Relaxed structures: Mg2Y3Au3Zn

One point defect at a time was put into Mg2Y3Au3Zn: Y-on-Mg antisite; Au-on-Mg antisite; Au vacancy (next to 2 Mg, 6 Y and 1 Zn). The perfect cell has 27 atoms. Its lattice was held, and the atoms relaxed.

Mg2Y3Au3Zn (Cm), relaxed in r2SCAN:
{"group": "Cm", "cell": {"a": 7.511, "b": 13.098, "c": 4.005, "beta": 90.0}, "sites": [["Au", "2a", 0.4343, 0, 0.0001], ["Au", "4b", 0.4334, 0.3311, 0.5001], ["Mg", "4b", 0.3054, 0.1212, 0.5], ["Y", "2a", 0.0017, 0, 0.9999], ["Y", "4b", 0.1396, 0.301, 0.9999], ["Zn", "2a", 0.1818, 0.5, 0.5001]]}

Mg2Y3Au3Zn (started in Cm), relaxed in PBEsol (doubtful: it relaxed to a cell whose proportions differ from the given one's by over 8%):
{"group": "Amm2", "cell": {"a": 3.965, "b": 13.0, "c": 7.449}, "sites": [["Au", "2b", 0.5, 0, 0.4356], ["Au", "4d", 0, 0.1684, 0.9325], ["Mg", "4d", 0, 0.1223, 0.3048], ["Y", "2b", 0.5, 0, 0.0023], ["Y", "4e", 0.5, 0.1987, 0.6391], ["Zn", "2a", 0, 0, 0.6839]]}

A neutral Y-on-Mg antisite in Mg2Y3Au3Zn (Cm), 27-atom cell, relaxed in r2SCAN:
27
Lattice="4.0047 0 -7.5107 -4.0047 6.5492 -3.7554 4.0047 6.5492 3.7554" pbc="T T T"
Zn 1.988 6.552 -8.882
Au -0.081 6.546 -7.054
Au 4.081 6.479 -7.116
Au 1.946 2.209 -7.012
Au 2.016 10.89 -6.997
Mg 1.989 4.931 -6.054
Y 2.026 8.122 -6.074
Y 3.942 2.622 -4.889
Y 4.077 10.583 -4.772
Y -0.028 6.484 -3.695
Y 4.053 6.487 -3.73
Au -2.017 4.341 -3.267
Au 2.008 4.34 -3.255
Au 2.047 8.754 -3.256
Au -1.986 8.754 -3.243
Mg 2.053 1.621 -2.264
Mg 2.001 11.508 -2.287
Zn 2.069 6.566 -1.379
Zn 5.958 6.554 -1.377
Y -0.037 3.888 -1.055
Y 0.072 9.196 -1.121
Y 3.953 4.043 -0.99
Y 3.999 9.128 -1.02
Au 4.006 6.597 0.577
Mg 2.013 4.946 1.487
Mg 1.932 8.142 1.466
Y 3.988 6.548 3.712

A neutral Y-on-Mg antisite in Mg2Y3Au3Zn (Cm), 27-atom cell, relaxed in PBEsol (doubtful: it relaxed to a cell whose proportions differ from the given one's by over 8%):
27
Lattice="3.9649 0 -7.4493 -3.9649 6.4999 -3.7246 3.9649 6.4999 3.7246" pbc="T T T"
Zn 1.968 6.504 -8.818
Au 4.043 6.431 -7.059
Au -0.081 6.495 -7.008
Au 1.925 2.185 -6.949
Au 1.994 10.816 -6.932
Mg 1.967 4.889 -6.002
Y 2.004 8.062 -6.029
Y 3.9 2.599 -4.841
Y 4.03 10.499 -4.732
Y -0.026 6.44 -3.671
Y 4.01 6.44 -3.715
Au -1.998 4.317 -3.229
Au 1.989 4.314 -3.22
Au -1.966 8.682 -3.208
Au 2.027 8.682 -3.225
Mg 1.978 11.408 -2.26
Mg 2.026 1.621 -2.24
Zn 2.053 6.516 -1.386
Zn 5.894 6.507 -1.383
Y 0.073 9.117 -1.104
Y -0.033 3.867 -1.04
Y 3.918 4.008 -0.981
Y 3.959 9.063 -1.01
Au 3.966 6.545 0.556
Mg 2 4.891 1.48
Mg 1.921 8.096 1.46
Y 3.949 6.501 3.684

A neutral Au-on-Mg antisite in Mg2Y3Au3Zn (Cm), 27-atom cell, relaxed in r2SCAN:
27
Lattice="4.0047 0 -7.5107 -4.0047 6.5492 -3.7554 4.0047 6.5492 3.7554" pbc="T T T"
Zn 2.027 6.481 -8.892
Au -0.018 6.45 -7.077
Au 1.961 11.055 -7.051
Au 2.028 2.216 -7.007
Au 4.02 6.503 -7.027
Mg 2.016 4.962 -6.094
Au 1.963 8.272 -5.964
Y 3.907 10.386 -4.839
Y 4.087 2.562 -4.713
Y 0.069 6.599 -3.867
Y 3.915 6.64 -3.869
Au 2.04 4.335 -3.274
Au -1.972 8.752 -3.252
Au -2.002 4.328 -3.239
Au 1.943 8.808 -3.069
Mg 1.997 1.562 -2.311
Mg 1.971 11.499 -2.262
Zn 2.002 6.543 -1.368
Zn 5.99 6.569 -1.386
Y 0.043 3.936 -1.07
Y 4.055 3.878 -1.087
Y 4.039 9.181 -1.031
Y -0.117 9.108 -0.916
Y 0.024 0.03 0.003
Au 4.009 6.536 0.464
Mg 2.023 4.953 1.445
Mg 2.044 8.134 1.455

A neutral Au-on-Mg antisite in Mg2Y3Au3Zn (Cm), 27-atom cell, relaxed in PBEsol (doubtful: it relaxed to a cell whose proportions differ from the given one's by over 8%):
27
Lattice="3.9649 0 -7.4493 -3.9649 6.4999 -3.7246 3.9649 6.4999 3.7246" pbc="T T T"
Zn 2.007 6.447 -8.834
Au -0.012 6.407 -7.02
Au 3.974 6.465 -6.971
Au 1.942 10.959 -6.985
Au 2.012 2.195 -6.942
Mg 1.999 4.91 -6.029
Au 1.943 8.208 -5.92
Y 3.87 10.314 -4.796
Y 4.05 2.537 -4.673
Y 0.068 6.546 -3.838
Y 3.88 6.591 -3.831
Au -1.98 4.305 -3.206
Au 2.018 4.307 -3.238
Au -1.955 8.679 -3.222
Au 1.922 8.73 -3.061
Mg 1.981 1.567 -2.287
Mg 1.952 11.401 -2.242
Zn 1.975 6.491 -1.369
Zn 5.935 6.519 -1.388
Y 0.04 3.913 -1.057
Y 4.015 3.853 -1.076
Y 3.992 9.107 -1.024
Y -0.11 9.042 -0.911
Y 0.02 0.026 -0.004
Au 3.97 6.49 0.452
Mg 1.999 4.904 1.434
Mg 2.02 8.087 1.45

A neutral Au vacancy (next to 2 Mg, 6 Y and 1 Zn) in Mg2Y3Au3Zn (Cm), 27-atom cell, relaxed in r2SCAN:
26
Lattice="4.0047 0 -7.5107 -4.0047 6.5492 -3.7554 4.0047 6.5492 3.7554" pbc="T T T"
Zn 2.015 6.504 -8.846
Au -0.013 6.533 -7.029
Au 4.028 6.558 -6.998
Au 1.983 10.911 -7.02
Mg 2.008 5.013 -6.065
Mg 1.984 8.152 -6.059
Y 4.015 2.595 -4.823
Y 3.932 10.49 -4.818
Y -0.003 6.534 -3.778
Y 3.981 6.563 -3.762
Y -3.976 6.539 -3.736
Au 2.023 4.311 -3.319
Au -1.979 8.76 -3.257
Au 1.973 8.756 -3.258
Au -1.997 4.313 -3.194
Mg 2.001 1.58 -2.321
Mg 1.985 11.497 -2.257
Zn 2.007 6.548 -1.382
Zn 5.99 6.548 -1.35
Y 0.091 3.974 -1.073
Y 3.988 3.958 -1.056
Y 3.991 9.158 -1.071
Y -0.004 9.145 -1.019
Au 3.998 6.553 0.493
Mg 2.014 4.981 1.496
Mg 2.022 8.15 1.451

A neutral Au vacancy (next to 2 Mg, 6 Y and 1 Zn) in Mg2Y3Au3Zn (Cm), 27-atom cell, relaxed in PBEsol (doubtful: it relaxed to a cell whose proportions differ from the given one's by over 8%):
26
Lattice="3.9649 0 -7.4493 -3.9649 6.4999 -3.7246 3.9649 6.4999 3.7246" pbc="T T T"
Zn 1.999 6.463 -8.791
Au -0.013 6.474 -6.981
Au 1.956 10.833 -6.957
Au 3.993 6.507 -6.944
Mg 1.994 4.942 -6.021
Mg 1.958 8.097 -6.007
Y 3.976 2.565 -4.787
Y 3.885 10.417 -4.776
Y 0 6.476 -3.752
Y -3.939 6.492 -3.704
Y 3.941 6.52 -3.739
Au 2.01 4.285 -3.285
Au -1.979 4.29 -3.163
Au -1.949 8.684 -3.223
Au 1.943 8.685 -3.226
Mg 1.987 1.581 -2.294
Mg 1.955 11.4 -2.234
Zn 1.986 6.5 -1.386
Zn 5.926 6.503 -1.358
Y 0.097 3.948 -1.064
Y 3.95 9.088 -1.063
Y 3.95 3.938 -1.045
Y -0.002 9.07 -0.999
Au 3.953 6.515 0.484
Mg 1.999 4.924 1.487
Mg 2.002 8.109 1.468
